Relaxed structures from a DFT study of these cases:
- tetrakis(dimethylamido)molybdenum adsorbed on a full inhibitor layer of bis(dimethylamino)dimethylsilane (bound by SiMe2(NMe2)2 → SiC4H12N* + C2H6N*; 1.1 per nm²) on bare TiN(100)
- the reaction Mo(NMe2)4 → C8H23MoN4* + H* (by C-H scission, on the surface's metal atoms; Mo(NMe2)4 = tetrakis(dimethylamido)molybdenum) at a full inhibitor layer of bis(dimethylamino)dimethylsilane (bound by SiMe2(NMe2)2 → SiC4H12N* + C2H6N*; 1.1 per nm²) on bare TiN(100)
- the reaction [C4H12NSi]* + Mo(NMe2)4 → NMe2* + [C4H12NSi]Mo(NMe2)3* (Mo(NMe2)4 = tetrakis(dimethylamido)molybdenum) at a full inhibitor layer of bis(dimethylamino)dimethylsilane (bound by SiMe2(NMe2)2 → SiC4H12N* + C2H6N*; 1.1 per nm²) on bare TiN(100)
- tetrakis(dimethylamido)molybdenum adsorbed on a full inhibitor layer of bis(dimethylamino)dimethylsilane (bound by SiMe2(NMe2)2 → SiC4H12N* + C2H6N*; 1.1 per nm²), less one molecule per cell, on bare TiN(100)
- the reaction Mo(NMe2)4 → C8H23MoN4* + H* (by C-H scission, on the surface's metal atoms; Mo(NMe2)4 = tetrakis(dimethylamido)molybdenum) at a full inhibitor layer of bis(dimethylamino)dimethylsilane (bound by SiMe2(NMe2)2 → SiC4H12N* + C2H6N*; 1.1 per nm²), less one molecule per cell, on bare TiN(100)
- the reaction [C4H12NSi]* + Mo(NMe2)4 → NMe2* + [C4H12NSi]Mo(NMe2)3* (Mo(NMe2)4 = tetrakis(dimethylamido)molybdenum) at a full inhibitor layer of bis(dimethylamino)dimethylsilane (bound by SiMe2(NMe2)2 → SiC4H12N* + C2H6N*; 1.1 per nm²), less one molecule per cell, on bare TiN(100)

They can include metastable forms and reference structures, such as a clean host or a free molecule. Learned potentials proposed many of the starting structures, and made any amorphous part.

A slab (C20H60MoN88Si2Ti80), relaxed in r2SCAN+rVV10 with the first 80 atoms held:
251
Lattice="13.3585 0 0 0 13.3585 0 0 0 27.5" pbc="T T F"
N 0 0 6
N 6.679 0 6
Ti 4.676 0.668 6
Ti 11.355 0.668 6
N 2.672 1.336 6
N 9.351 1.336 6
Ti 0.668 2.004 6
Ti 7.347 2.004 6
N 5.343 2.672 6
N 12.023 2.672 6
Ti 3.34 3.34 6
Ti 10.019 3.34 6
N 1.336 4.008 6
N 8.015 4.008 6
Ti 6.011 4.676 6
Ti 12.691 4.676 6
N 4.008 5.343 6
N 10.687 5.343 6
Ti 2.004 6.011 6
Ti 8.683 6.011 6
N 0 6.679 6
N 6.679 6.679 6
Ti 4.676 7.347 6
Ti 11.355 7.347 6
N 2.672 8.015 6
N 9.351 8.015 6
Ti 0.668 8.683 6
Ti 7.347 8.683 6
N 5.343 9.351 6
N 12.023 9.351 6
Ti 3.34 10.019 6
Ti 10.019 10.019 6
N 1.336 10.687 6
N 8.015 10.687 6
Ti 6.011 11.355 6
Ti 12.691 11.355 6
N 4.008 12.023 6
N 10.687 12.023 6
Ti 2.004 12.691 6
Ti 8.683 12.691 6
Ti 0 0 8.112
Ti 6.679 0 8.112
N 4.676 0.668 8.112
N 11.355 0.668 8.112
Ti 2.672 1.336 8.112
Ti 9.351 1.336 8.112
N 0.668 2.004 8.112
N 7.347 2.004 8.112
Ti 5.343 2.672 8.112
Ti 12.023 2.672 8.112
N 3.34 3.34 8.112
N 10.019 3.34 8.112
Ti 1.336 4.008 8.112
Ti 8.015 4.008 8.112
N 6.011 4.676 8.112
N 12.691 4.676 8.112
Ti 4.008 5.343 8.112
Ti 10.687 5.343 8.112
N 2.004 6.011 8.112
N 8.683 6.011 8.112
Ti 0 6.679 8.112
Ti 6.679 6.679 8.112
N 4.676 7.347 8.112
N 11.355 7.347 8.112
Ti 2.672 8.015 8.112
Ti 9.351 8.015 8.112
N 0.668 8.683 8.112
N 7.347 8.683 8.112
Ti 5.343 9.351 8.112
Ti 12.023 9.351 8.112
N 3.34 10.019 8.112
N 10.019 10.019 8.112
Ti 1.336 10.687 8.112
Ti 8.015 10.687 8.112
N 6.011 11.355 8.112
N 12.691 11.355 8.112
Ti 4.008 12.023 8.112
Ti 10.687 12.023 8.112
N 2.004 12.691 8.112
N 8.683 12.691 8.112
Ti 4.672 0.666 10.128
Ti 11.351 0.671 10.216
N 2.677 1.333 10.231
Ti 0.661 1.964 10.22
Ti 7.361 1.992 10.229
N 5.345 2.658 10.242
N 12.024 2.675 10.24
Ti 3.341 3.318 10.227
Ti 10.01 3.321 10.239
N 1.328 4.002 10.236
N 8.015 4.006 10.24
Ti 6.006 4.661 10.22
Ti 12.667 4.699 10.243
N 4.008 5.346 10.239
N 10.684 5.333 10.25
Ti 2.001 6.018 10.218
Ti 8.716 6.01 10.23
N 0.002 6.68 10.225
N 6.681 6.669 10.238
Ti 11.359 7.337 10.241
Ti 4.681 7.377 10.203
N 2.675 8.023 10.23
N 9.344 8.018 10.233
Ti 0.659 8.674 10.218
Ti 7.319 8.686 10.211
N 12.028 9.364 10.233
Ti 3.378 10.021 10.221
Ti 10.024 10.012 10.214
N 1.343 10.691 10.238
N 8.016 10.695 10.234
Ti 5.996 11.337 10.226
Ti 12.698 11.399 10.212
N 4.007 12.032 10.241
N 10.681 12.026 10.228
Ti 2.005 12.711 10.234
Ti 8.687 12.732 10.216
N 6.668 13.355 10.246
N -0.001 0.003 10.259
N 9.352 1.339 10.266
N 5.346 9.351 10.255
Ti 2.573 1.376 12.239
Ti 5.354 2.743 12.239
Ti 12.045 2.662 12.227
Ti 1.345 4.017 12.212
Ti 8.006 4.001 12.225
Ti 3.988 5.342 12.224
Ti 0.107 6.655 12.233
Ti 6.67 6.651 12.222
Ti 2.69 8.041 12.219
Ti 9.27 8.06 12.213
Ti 12.052 9.451 12.206
Ti 1.334 10.696 12.212
Ti 8.007 10.684 12.21
Ti 4 11.92 12.247
Ti 10.662 12.032 12.222
Ti 6.747 13.341 12.235
N 11.357 0.667 12.293
Ti 10.641 5.254 12.323
N 4.673 7.325 12.335
N 8.665 12.679 12.333
N 0.665 2.015 12.36
N 7.336 1.997 12.376
N 3.339 3.337 12.391
N 10.021 3.33 12.424
N 6.007 4.667 12.404
N 12.699 4.683 12.389
N 2.021 6.021 12.394
N 8.676 6.018 12.373
N 0.672 8.697 12.372
N 7.358 8.67 12.368
N 3.335 10.018 12.36
N 10.014 10.025 12.375
N 6.018 11.366 12.371
N 12.683 11.355 12.378
N 2.022 12.689 12.357
Ti 9.367 1.343 12.542
Ti 5.378 9.326 12.503
Ti 13.344 13.327 12.539
N 11.371 7.398 12.648
N 4.699 0.678 12.906
Si 11.464 7.207 14.358
N 13.31 0.017 14.538
Si 4.228 0.486 14.535
N 9.488 0.988 14.532
N 5.34 9.261 14.509
H 10.831 12.705 14.522
H 1.876 1.261 14.567
H 0.605 6.534 14.595
H 4.412 11.268 14.627
H 12.931 2.07 14.718
H 6.887 2.399 14.711
N 10.718 5.624 14.705
H 3.338 8.678 14.712
H 7.415 0.279 14.837
H 7.252 10.061 14.823
H 0.456 11.356 14.829
H 2.953 2.634 14.95
H 5.198 2.959 14.895
H 12.562 4.63 14.941
H 8.799 6.485 14.933
H 9.135 12.264 14.859
H 9.533 8.717 15.015
H 2.786 11.907 14.984
C 9.897 13.046 15.012
C 2.806 1.561 15.076
C 13.211 7.181 15.067
H 0.262 8.193 15.072
C 3.854 12.1 15.09
H 9.03 2.896 15.206
H 11.14 3.617 15.161
H 8.853 4.753 15.184
C 4.299 8.596 15.239
H 11.087 9.506 15.194
C 12.911 1.156 15.322
C 10.571 8.548 15.319
C 6.507 9.43 15.324
C 6.01 2.393 15.363
C 11.555 4.606 15.352
C 9.403 5.682 15.352
H 4.498 7.517 15.397
C 0.134 12.236 15.397
H 6.295 12.383 15.478
C 6.697 0.025 15.63
C 9.318 1.923 15.606
H 7.014 8.473 15.567
N 5.584 1.015 15.664
H 11.903 1.05 15.743
H 12.565 11.951 15.928
H 2.607 1.362 16.135
H 13.139 6.832 16.104
H 10.132 13.058 16.086
H 0.233 1.328 16.177
H 10.233 2.074 16.204
H 4.146 9.046 16.237
H 4.092 12.035 16.157
H 0.89 12.429 16.18
H 8.546 1.624 16.333
H 6.312 2.934 16.288
H 6.268 9.909 16.293
H 11.602 4.757 16.441
H 9.5 5.832 16.437
H 10.57 8.304 16.387
H 4.272 4.189 16.503
H 7.255 0.034 16.572
H 2.648 4.282 17.184
C 3.709 4.148 17.435
H 7.744 3.373 17.621
Mo 5.242 1.536 17.7
H 2.793 12.089 17.909
N 3.91 2.882 18.12
H 4.01 5.003 18.057
H 2.462 0.451 18.19
H 5.074 11.254 18.17
N 4.479 13.271 18.43
C 3.061 12.961 18.521
C 7.755 2.997 18.644
H 6.348 12.359 18.729
N 6.79 1.925 18.833
C 5.286 12.122 18.81
H 8.775 2.643 18.85
H 2.115 2.979 19.231
H 7.556 3.841 19.32
C 3.199 2.882 19.391
H 2.784 12.727 19.559
H 5.079 11.819 19.847
H 3.383 1.955 19.934
H 3.511 3.723 20.026
C 6.826 1.491 20.225
H 6.081 0.72 20.411
H 7.815 1.086 20.476
H 6.634 2.328 20.913

A slab (C12H36N84Si2Ti80), relaxed in r2SCAN+rVV10 with the first 80 atoms held:
214
Lattice="13.3585 0 0 0 13.3585 0 0 0 25" pbc="T T F"
N 0 0 6
N 6.679 0 6
Ti 4.676 0.668 6
Ti 11.355 0.668 6
N 2.672 1.336 6
N 9.351 1.336 6
Ti 0.668 2.004 6
Ti 7.347 2.004 6
N 5.343 2.672 6
N 12.023 2.672 6
Ti 3.34 3.34 6
Ti 10.019 3.34 6
N 1.336 4.008 6
N 8.015 4.008 6
Ti 6.011 4.676 6
Ti 12.691 4.676 6
N 4.008 5.343 6
N 10.687 5.343 6
Ti 2.004 6.011 6
Ti 8.683 6.011 6
N 0 6.679 6
N 6.679 6.679 6
Ti 4.676 7.347 6
Ti 11.355 7.347 6
N 2.672 8.015 6
N 9.351 8.015 6
Ti 0.668 8.683 6
Ti 7.347 8.683 6
N 5.343 9.351 6
N 12.023 9.351 6
Ti 3.34 10.019 6
Ti 10.019 10.019 6
N 1.336 10.687 6
N 8.015 10.687 6
Ti 6.011 11.355 6
Ti 12.691 11.355 6
N 4.008 12.023 6
N 10.687 12.023 6
Ti 2.004 12.691 6
Ti 8.683 12.691 6
Ti 0 0 8.112
Ti 6.679 0 8.112
N 4.676 0.668 8.112
N 11.355 0.668 8.112
Ti 2.672 1.336 8.112
Ti 9.351 1.336 8.112
N 0.668 2.004 8.112
N 7.347 2.004 8.112
Ti 5.343 2.672 8.112
Ti 12.023 2.672 8.112
N 3.34 3.34 8.112
N 10.019 3.34 8.112
Ti 1.336 4.008 8.112
Ti 8.015 4.008 8.112
N 6.011 4.676 8.112
N 12.691 4.676 8.112
Ti 4.008 5.343 8.112
Ti 10.687 5.343 8.112
N 2.004 6.011 8.112
N 8.683 6.011 8.112
Ti 0 6.679 8.112
Ti 6.679 6.679 8.112
N 4.676 7.347 8.112
N 11.355 7.347 8.112
Ti 2.672 8.015 8.112
Ti 9.351 8.015 8.112
N 0.668 8.683 8.112
N 7.347 8.683 8.112
Ti 5.343 9.351 8.112
Ti 12.023 9.351 8.112
N 3.34 10.019 8.112
N 10.019 10.019 8.112
Ti 1.336 10.687 8.112
Ti 8.015 10.687 8.112
N 6.011 11.355 8.112
N 12.691 11.355 8.112
Ti 4.008 12.023 8.112
Ti 10.687 12.023 8.112
N 2.004 12.691 8.112
N 8.683 12.691 8.112
Ti 4.692 0.658 10.229
Ti 11.387 0.659 10.206
N 2.677 1.332 10.237
N 9.36 1.338 10.237
Ti 0.658 1.972 10.215
Ti 7.331 1.99 10.225
N 5.342 2.668 10.235
N 12.023 2.673 10.235
Ti 3.344 3.327 10.217
Ti 10.023 3.357 10.229
N 1.33 4.002 10.238
N 8.013 4.008 10.23
Ti 6.007 4.672 10.216
Ti 12.671 4.696 10.239
N 10.688 5.345 10.239
N 4.006 5.35 10.234
Ti 2 6.018 10.222
Ti 8.713 6.017 10.23
N -0.001 6.68 10.233
N 6.681 6.679 10.236
Ti 11.355 7.333 10.212
Ti 4.678 7.374 10.199
N 2.671 8.02 10.23
N 9.344 8.02 10.237
Ti 0.656 8.674 10.223
Ti 7.316 8.698 10.225
N 12.025 9.358 10.238
Ti 3.38 10.015 10.225
Ti 10.027 10.009 10.219
N 1.343 10.683 10.235
N 8.018 10.688 10.236
Ti 6.007 11.353 10.232
Ti 12.7 11.387 10.209
N 4.003 12.025 10.238
N 10.681 12.026 10.238
Ti 1.984 12.702 10.213
Ti 8.662 12.7 10.227
N 6.678 13.354 10.242
N 0.002 0 10.253
N 5.345 9.355 10.257
Ti 2.582 1.366 12.222
Ti 9.363 1.366 12.22
Ti 12.049 2.655 12.224
Ti 5.359 2.768 12.228
Ti 1.344 4.012 12.215
Ti 8.009 4.008 12.214
Ti 3.981 5.352 12.22
Ti 0.101 6.657 12.239
Ti 6.669 6.655 12.22
Ti 2.683 8.037 12.223
Ti 9.271 8.056 12.224
Ti 12.045 9.435 12.218
Ti 1.326 10.685 12.212
Ti 8.017 10.686 12.223
Ti 3.98 11.929 12.232
Ti 10.666 12.035 12.224
N 11.347 0.672 12.346
Ti 10.639 5.231 12.316
N 4.67 7.325 12.319
N 6.012 11.363 12.35
N 2.017 12.681 12.333
Ti 6.803 13.345 12.312
N 0.669 2.011 12.37
N 7.345 2.014 12.367
N 3.335 3.338 12.38
N 10.018 3.321 12.403
N 6.005 4.685 12.397
N 12.699 4.678 12.38
N 2.014 6.017 12.398
N 8.677 6.02 12.368
N 0.666 8.69 12.381
N 7.351 8.678 12.388
N 3.332 10.019 12.362
N 10.021 10.021 12.384
N 12.684 11.345 12.364
N 8.706 12.695 12.396
Ti 5.363 9.327 12.522
Ti 0 13.328 12.53
N 4.655 0.679 12.671
N 11.361 7.374 12.698
Si 4.875 0.518 14.383
Si 11.361 7.097 14.402
N 5.224 9.157 14.523
N 0.01 13.303 14.52
H 3.129 9.047 14.638
N 6.589 0.063 14.653
N 10.688 5.455 14.671
H 0.492 6.521 14.686
H 3.919 11.529 14.701
H 12.921 1.964 14.768
H 0.745 11.355 14.799
H 7.299 2.048 14.861
H 12.545 4.465 14.866
H 8.675 6.091 14.858
H 7.274 9.231 14.949
H 6.192 11.349 14.877
H 5.09 2.985 14.962
H 9.27 8.388 14.97
H 2.743 12.822 15.041
H 8.516 0.785 15.088
H 11.116 3.458 15.146
H 8.944 4.36 15.093
H 3.97 7.537 15.088
C 4.022 8.644 15.131
H 7.895 11.826 15.057
C 3.796 12.538 15.123
H 3.464 2.367 15.21
C 13.08 7.145 15.162
H 0.099 8.17 15.162
C 12.775 1.009 15.282
C 7.469 1.058 15.277
C 4.524 2.112 15.307
C 11.551 4.451 15.306
C 9.357 5.359 15.284
H 6.522 7.671 15.325
C 10.3 8.325 15.336
C 6.358 8.772 15.323
H 10.723 9.331 15.258
C 0.099 12.093 15.292
C 6.857 12.114 15.27
H 11.686 0.876 15.439
H 12.476 11.602 15.443
H 13.022 6.802 16.2
H 3.949 8.922 16.196
H 4.045 12.431 16.185
H 13.235 1.104 16.28
H 0.524 12.277 16.291
H 7.323 1.089 16.365
H 4.743 1.986 16.372
H 11.629 4.613 16.39
H 9.408 5.498 16.372
H 10.245 8.057 16.396
H 6.234 9.066 16.379
H 6.744 12.161 16.362

A slab (C14H42MoN86SiTi80), relaxed in r2SCAN+rVV10 with the first 80 atoms held:
224
Lattice="13.3585 0 0 0 13.3585 0 0 0 27.5" pbc="T T F"
N 0 0 6
N 6.679 0 6
Ti 4.676 0.668 6
Ti 11.355 0.668 6
N 2.672 1.336 6
N 9.351 1.336 6
Ti 0.668 2.004 6
Ti 7.347 2.004 6
N 5.343 2.672 6
N 12.023 2.672 6
Ti 3.34 3.34 6
Ti 10.019 3.34 6
N 1.336 4.008 6
N 8.015 4.008 6
Ti 6.011 4.676 6
Ti 12.691 4.676 6
N 4.008 5.343 6
N 10.687 5.343 6
Ti 2.004 6.011 6
Ti 8.683 6.011 6
N 0 6.679 6
N 6.679 6.679 6
Ti 4.676 7.347 6
Ti 11.355 7.347 6
N 2.672 8.015 6
N 9.351 8.015 6
Ti 0.668 8.683 6
Ti 7.347 8.683 6
N 5.343 9.351 6
N 12.023 9.351 6
Ti 3.34 10.019 6
Ti 10.019 10.019 6
N 1.336 10.687 6
N 8.015 10.687 6
Ti 6.011 11.355 6
Ti 12.691 11.355 6
N 4.008 12.023 6
N 10.687 12.023 6
Ti 2.004 12.691 6
Ti 8.683 12.691 6
Ti 0 0 8.112
Ti 6.679 0 8.112
N 4.676 0.668 8.112
N 11.355 0.668 8.112
Ti 2.672 1.336 8.112
Ti 9.351 1.336 8.112
N 0.668 2.004 8.112
N 7.347 2.004 8.112
Ti 5.343 2.672 8.112
Ti 12.023 2.672 8.112
N 3.34 3.34 8.112
N 10.019 3.34 8.112
Ti 1.336 4.008 8.112
Ti 8.015 4.008 8.112
N 6.011 4.676 8.112
N 12.691 4.676 8.112
Ti 4.008 5.343 8.112
Ti 10.687 5.343 8.112
N 2.004 6.011 8.112
N 8.683 6.011 8.112
Ti 0 6.679 8.112
Ti 6.679 6.679 8.112
N 4.676 7.347 8.112
N 11.355 7.347 8.112
Ti 2.672 8.015 8.112
Ti 9.351 8.015 8.112
N 0.668 8.683 8.112
N 7.347 8.683 8.112
Ti 5.343 9.351 8.112
Ti 12.023 9.351 8.112
N 3.34 10.019 8.112
N 10.019 10.019 8.112
Ti 1.336 10.687 8.112
Ti 8.015 10.687 8.112
N 6.011 11.355 8.112
N 12.691 11.355 8.112
Ti 4.008 12.023 8.112
Ti 10.687 12.023 8.112
N 2.004 12.691 8.112
N 8.683 12.691 8.112
N 13.356 0 10.23
Ti 4.697 0.661 10.217
Ti 11.359 0.691 10.214
N 2.673 1.334 10.233
N 9.356 1.344 10.235
Ti 0.643 2.016 10.218
Ti 7.345 1.989 10.238
N 5.347 2.667 10.233
Ti 3.342 3.329 10.229
Ti 10.055 3.364 10.222
N 1.326 4.013 10.243
N 8.022 4.006 10.23
Ti 6.008 4.671 10.22
N 4.002 5.353 10.231
Ti 1.978 6.018 10.213
Ti 8.716 6.011 10.213
N 6.682 6.678 10.235
Ti 11.373 7.31 10.228
Ti 4.675 7.373 10.199
N 2.666 8.017 10.23
N 9.348 8.016 10.233
Ti 0.652 8.663 10.227
Ti 7.307 8.698 10.218
N 12.019 9.346 10.236
Ti 3.373 10.014 10.228
Ti 10.021 10.004 10.216
N 1.339 10.68 10.237
N 8.016 10.684 10.236
Ti 6.004 11.352 10.24
Ti 12.69 11.361 10.205
N 4.009 12.024 10.235
N 10.682 12.026 10.238
Ti 2.012 12.694 10.222
Ti 8.659 12.692 10.235
N 6.679 13.352 10.245
N 12.023 2.676 10.251
Ti 12.67 4.686 10.325
N 10.694 5.342 10.28
N 0.001 6.678 10.255
N 5.342 9.353 10.259
Ti 9.365 1.337 12.218
Ti 2.593 1.351 12.213
Ti 5.352 2.766 12.232
Ti 1.402 4.003 12.226
Ti 8.009 4.012 12.213
Ti 4.005 5.349 12.209
Ti 6.659 6.67 12.214
Ti 2.681 8.028 12.216
Ti 9.342 8.017 12.218
Ti 12.022 9.378 12.219
Ti 1.314 10.692 12.216
Ti 8.019 10.674 12.225
Ti 3.97 11.931 12.235
Ti 10.678 12.022 12.224
Ti 13.355 13.337 12.22
N 11.357 0.65 12.347
N 0.679 1.997 12.347
N 9.995 3.326 12.327
N 2.017 6.017 12.334
N 8.645 6.028 12.3
N 4.663 7.328 12.326
N 11.341 7.382 12.33
N 6.011 11.357 12.349
Ti 6.804 13.343 12.321
N 7.351 2.014 12.377
Ti 12.033 2.649 12.418
N 3.345 3.339 12.401
N 6.011 4.688 12.4
Ti 0.005 6.702 12.415
N 0.669 8.704 12.364
N 7.351 8.675 12.362
N 3.328 10.018 12.371
N 10.02 10.013 12.386
N 12.686 11.353 12.385
N 1.999 12.691 12.381
N 8.708 12.684 12.406
N 12.723 4.671 12.468
Ti 5.36 9.328 12.533
Ti 10.695 5.331 12.566
N 4.653 0.674 12.684
Si 4.874 0.527 14.395
H 9.021 3.744 14.54
N 5.296 9.156 14.527
H 9.979 2.258 14.64
N 12.054 2.568 14.57
Mo 12.269 4.809 14.588
N 10.211 5.486 14.614
N 0.073 6.642 14.587
H 9.035 7.242 14.566
N 6.574 0.036 14.664
H 10.796 7.503 14.747
H 3.203 9.042 14.666
H 3.877 11.565 14.732
H 13.25 0.827 14.819
H 8.123 5.254 14.817
H 2.183 6.375 14.793
H 12.412 8.474 14.845
H 7.356 1.992 14.877
H 0.783 2.353 14.887
H 5.167 2.994 14.91
H 1.26 4.901 14.882
H 7.366 9.172 14.897
H 6.153 11.32 14.854
C 9.05 4.707 15.05
C 9.969 6.867 15.034
H 10.942 0.852 15.11
H 7.855 11.782 15.074
H 2.728 12.857 15.12
H 8.494 0.675 15.198
C 13.196 1.88 15.164
C 10.88 1.951 15.166
H 3.532 2.438 15.225
C 1.229 5.983 15.169
H 4.063 7.576 15.215
C 4.103 8.684 15.18
C 3.782 12.571 15.166
C 7.459 1.005 15.322
C 4.585 2.147 15.294
C 13.211 7.889 15.306
H 0.754 8.517 15.29
C 6.441 8.774 15.317
C 6.815 12.076 15.269
H 6.559 7.671 15.374
H 9.043 4.501 16.127
H 9.806 6.973 16.114
H 10.767 2.234 16.224
H 4.037 9.031 16.225
H 4.063 12.454 16.219
H 13.118 1.844 16.256
H 1.218 6.032 16.261
H 7.254 1.067 16.399
H 4.842 2.043 16.353
H 12.935 7.697 16.353
H 6.353 9.128 16.358
H 6.683 12.113 16.36
N 12.195 4.751 16.633
H 0.746 3.831 16.755
H 10.321 5.57 17.141
C 13.295 4.182 17.392
C 11.192 5.128 17.603
H 12.957 3.326 17.999
H 0.36 4.912 18.103
H 10.857 4.259 18.195
H 11.592 5.855 18.33

A slab (C14H42MoN86SiTi80, net moment 1.1 μB), relaxed in r2SCAN+rVV10 with the first 80 atoms held:
224
Lattice="13.3585 0 0 0 13.3585 0 0 0 27.5" pbc="T T F"
N 0 0 6
N 6.679 0 6
Ti 4.676 0.668 6
Ti 11.355 0.668 6
N 2.672 1.336 6
N 9.351 1.336 6
Ti 0.668 2.004 6
Ti 7.347 2.004 6
N 5.343 2.672 6
N 12.023 2.672 6
Ti 3.34 3.34 6
Ti 10.019 3.34 6
N 1.336 4.008 6
N 8.015 4.008 6
Ti 6.011 4.676 6
Ti 12.691 4.676 6
N 4.008 5.343 6
N 10.687 5.343 6
Ti 2.004 6.011 6
Ti 8.683 6.011 6
N 0 6.679 6
N 6.679 6.679 6
Ti 4.676 7.347 6
Ti 11.355 7.347 6
N 2.672 8.015 6
N 9.351 8.015 6
Ti 0.668 8.683 6
Ti 7.347 8.683 6
N 5.343 9.351 6
N 12.023 9.351 6
Ti 3.34 10.019 6
Ti 10.019 10.019 6
N 1.336 10.687 6
N 8.015 10.687 6
Ti 6.011 11.355 6
Ti 12.691 11.355 6
N 4.008 12.023 6
N 10.687 12.023 6
Ti 2.004 12.691 6
Ti 8.683 12.691 6
Ti 0 0 8.112
Ti 6.679 0 8.112
N 4.676 0.668 8.112
N 11.355 0.668 8.112
Ti 2.672 1.336 8.112
Ti 9.351 1.336 8.112
N 0.668 2.004 8.112
N 7.347 2.004 8.112
Ti 5.343 2.672 8.112
Ti 12.023 2.672 8.112
N 3.34 3.34 8.112
N 10.019 3.34 8.112
Ti 1.336 4.008 8.112
Ti 8.015 4.008 8.112
N 6.011 4.676 8.112
N 12.691 4.676 8.112
Ti 4.008 5.343 8.112
Ti 10.687 5.343 8.112
N 2.004 6.011 8.112
N 8.683 6.011 8.112
Ti 0 6.679 8.112
Ti 6.679 6.679 8.112
N 4.676 7.347 8.112
N 11.355 7.347 8.112
Ti 2.672 8.015 8.112
Ti 9.351 8.015 8.112
N 0.668 8.683 8.112
N 7.347 8.683 8.112
Ti 5.343 9.351 8.112
Ti 12.023 9.351 8.112
N 3.34 10.019 8.112
N 10.019 10.019 8.112
Ti 1.336 10.687 8.112
Ti 8.015 10.687 8.112
N 6.011 11.355 8.112
N 12.691 11.355 8.112
Ti 4.008 12.023 8.112
Ti 10.687 12.023 8.112
N 2.004 12.691 8.112
N 8.683 12.691 8.112
N 13.357 0 10.23
Ti 4.696 0.661 10.216
Ti 11.359 0.69 10.212
N 2.672 1.334 10.233
N 9.356 1.344 10.234
Ti 0.642 2.016 10.22
Ti 7.344 1.989 10.236
N 5.347 2.667 10.233
Ti 3.343 3.329 10.228
Ti 10.055 3.36 10.226
N 1.327 4.012 10.24
N 8.023 4.006 10.229
Ti 6.007 4.67 10.221
N 4.001 5.353 10.231
Ti 1.977 6.019 10.215
Ti 8.711 6.013 10.209
N 6.682 6.679 10.234
Ti 11.376 7.313 10.23
Ti 4.675 7.373 10.2
N 2.667 8.017 10.23
N 9.349 8.017 10.232
Ti 0.655 8.665 10.224
Ti 7.308 8.699 10.219
N 12.02 9.345 10.236
Ti 3.373 10.015 10.229
Ti 10.021 10.005 10.215
N 1.339 10.68 10.238
N 8.016 10.684 10.236
Ti 6.004 11.352 10.24
Ti 12.69 11.36 10.208
N 4.01 12.024 10.235
N 10.683 12.026 10.239
Ti 2.013 12.693 10.224
Ti 8.661 12.692 10.235
N 6.679 13.352 10.245
N 12.022 2.677 10.253
Ti 12.67 4.684 10.319
N 10.691 5.343 10.275
N 0.002 6.676 10.259
N 5.343 9.353 10.259
Ti 9.366 1.339 12.217
Ti 2.594 1.352 12.213
Ti 5.355 2.766 12.231
Ti 1.395 4.008 12.222
Ti 8.009 4.011 12.212
Ti 4.007 5.349 12.21
Ti 6.662 6.67 12.214
Ti 2.68 8.029 12.217
Ti 9.343 8.021 12.216
Ti 12.025 9.373 12.218
Ti 1.316 10.693 12.217
Ti 8.019 10.674 12.225
Ti 3.971 11.931 12.236
Ti 10.678 12.019 12.224
Ti 13.354 13.337 12.219
N 11.358 0.649 12.349
N 0.681 1.998 12.346
N 9.997 3.326 12.344
N 2.021 6.016 12.331
N 8.645 6.027 12.296
N 4.664 7.328 12.327
N 11.348 7.376 12.341
N 6.012 11.357 12.349
Ti 6.804 13.342 12.32
N 7.351 2.013 12.376
Ti 12.03 2.657 12.424
N 3.344 3.34 12.401
N 6.012 4.687 12.402
N 12.721 4.668 12.448
Ti 0.006 6.694 12.427
N 0.67 8.701 12.366
N 7.352 8.675 12.363
N 3.329 10.018 12.372
N 10.021 10.013 12.387
N 12.687 11.353 12.386
N 1.999 12.692 12.384
N 8.709 12.684 12.406
Ti 10.683 5.339 12.507
Ti 5.362 9.328 12.531
N 4.654 0.675 12.687
Si 4.878 0.524 14.396
N 5.3 9.158 14.528
N 12.098 2.561 14.59
H 9.075 3.761 14.56
Mo 12.265 4.784 14.607
N 10.241 5.517 14.59
N 0.114 6.594 14.603
H 9.061 7.261 14.57
N 6.579 0.036 14.663
H 10.023 2.257 14.714
H 10.82 7.539 14.713
H 3.208 9.041 14.67
H 3.89 11.557 14.73
H 13.31 0.831 14.803
H 8.167 5.264 14.83
H 2.226 6.363 14.801
H 7.358 1.994 14.873
H 0.836 2.357 14.875
H 5.166 2.989 14.921
H 1.329 4.869 14.872
H 12.465 8.428 14.891
H 7.371 9.175 14.898
H 6.163 11.318 14.855
C 10.006 6.895 15.019
C 9.101 4.729 15.058
H 7.865 11.785 15.07
H 2.736 12.845 15.121
H 8.503 0.679 15.181
H 10.997 0.85 15.151
C 10.936 1.947 15.216
C 13.255 1.877 15.161
H 3.534 2.427 15.241
C 1.284 5.942 15.173
H 4.07 7.575 15.213
C 4.108 8.683 15.182
C 3.79 12.561 15.166
C 7.467 1.006 15.314
C 4.587 2.139 15.304
C 6.446 8.771 15.314
C 6.825 12.077 15.268
H 6.567 7.667 15.359
C 13.246 7.823 15.353
H 0.797 8.44 15.366
H 9.116 4.543 16.139
H 9.865 6.998 16.102
H 4.044 9.027 16.228
H 4.072 12.443 16.218
H 13.193 1.83 16.253
H 10.853 2.226 16.278
H 1.272 5.977 16.266
H 7.272 1.065 16.393
H 4.849 2.029 16.362
H 12.953 7.607 16.39
H 6.358 9.113 16.358
H 6.695 12.113 16.359
N 12.218 4.743 16.667
H 0.749 3.787 16.778
H 10.38 5.64 17.177
C 13.303 4.145 17.419
C 11.238 5.169 17.638
H 12.956 3.29 18.024
H 0.386 4.863 18.132
H 10.87 4.322 18.244
H 11.667 5.89 18.355
